Relaxed structures: Sc8Se

In Sc8Se, a fraction x of the Se atoms was replaced by S. Every composition used one cell of 18 atoms with 2 of these sites, and the atoms and the lattice relaxed.

Sc8Se (P-62m), relaxed in r2SCAN (VASP):
{"group": "P-62m", "cell": {"a": 8.325, "c": 3.514}, "sites": [["Sc", "2c", "1/3", "2/3", 0], ["Sc", "3f", 0, 0.7372, 0], ["Sc", "3g", 0, 0.3949, 0.5], ["Se", "1b", 0, 0, 0.5]]}

Sc8Se (P-62m), relaxed in PBEsol (VASP):
{"group": "P-62m", "cell": {"a": 8.21, "c": 3.448}, "sites": [["Sc", "2c", "1/3", "2/3", 0], ["Sc", "3f", 0, 0.7352, 0], ["Sc", "3g", 0, 0.3894, 0.5], ["Se", "1b", 0, 0, 0.5]]}

Sc16SeS (P-62m), relaxed in PBEsol (VASP):
{"group": "P-62m", "cell": {"a": 8.16, "c": 6.885}, "sites": [["S", "1a", 0, 0, 0], ["Sc", "3f", 0, 0.6078, 0], ["Sc", "3g", 0, 0.6086, 0.5], ["Sc", "4h", "1/3", "2/3", 0.25], ["Sc", "6i", 0, 0.2582, 0.2444], ["Se", "1b", 0, 0, 0.5]]}

Sc8S (P-62m), relaxed in r2SCAN (VASP):
{"group": "P-62m", "cell": {"a": 8.227, "c": 3.5}, "sites": [["S", "1b", 0, 0, 0.5], ["Sc", "2c", "1/3", "2/3", 0], ["Sc", "3f", 0, 0.25, 0], ["Sc", "3g", 0, 0.5998, 0.5]]}

Sc8S (P-62m), relaxed in PBEsol (VASP):
{"group": "P-62m", "cell": {"a": 8.111, "c": 3.433}, "sites": [["S", "1b", 0, 0, 0.5], ["Sc", "2c", "1/3", "2/3", 0], ["Sc", "3f", 0, 0.7487, 0], ["Sc", "3g", 0, 0.394, 0.5]]}
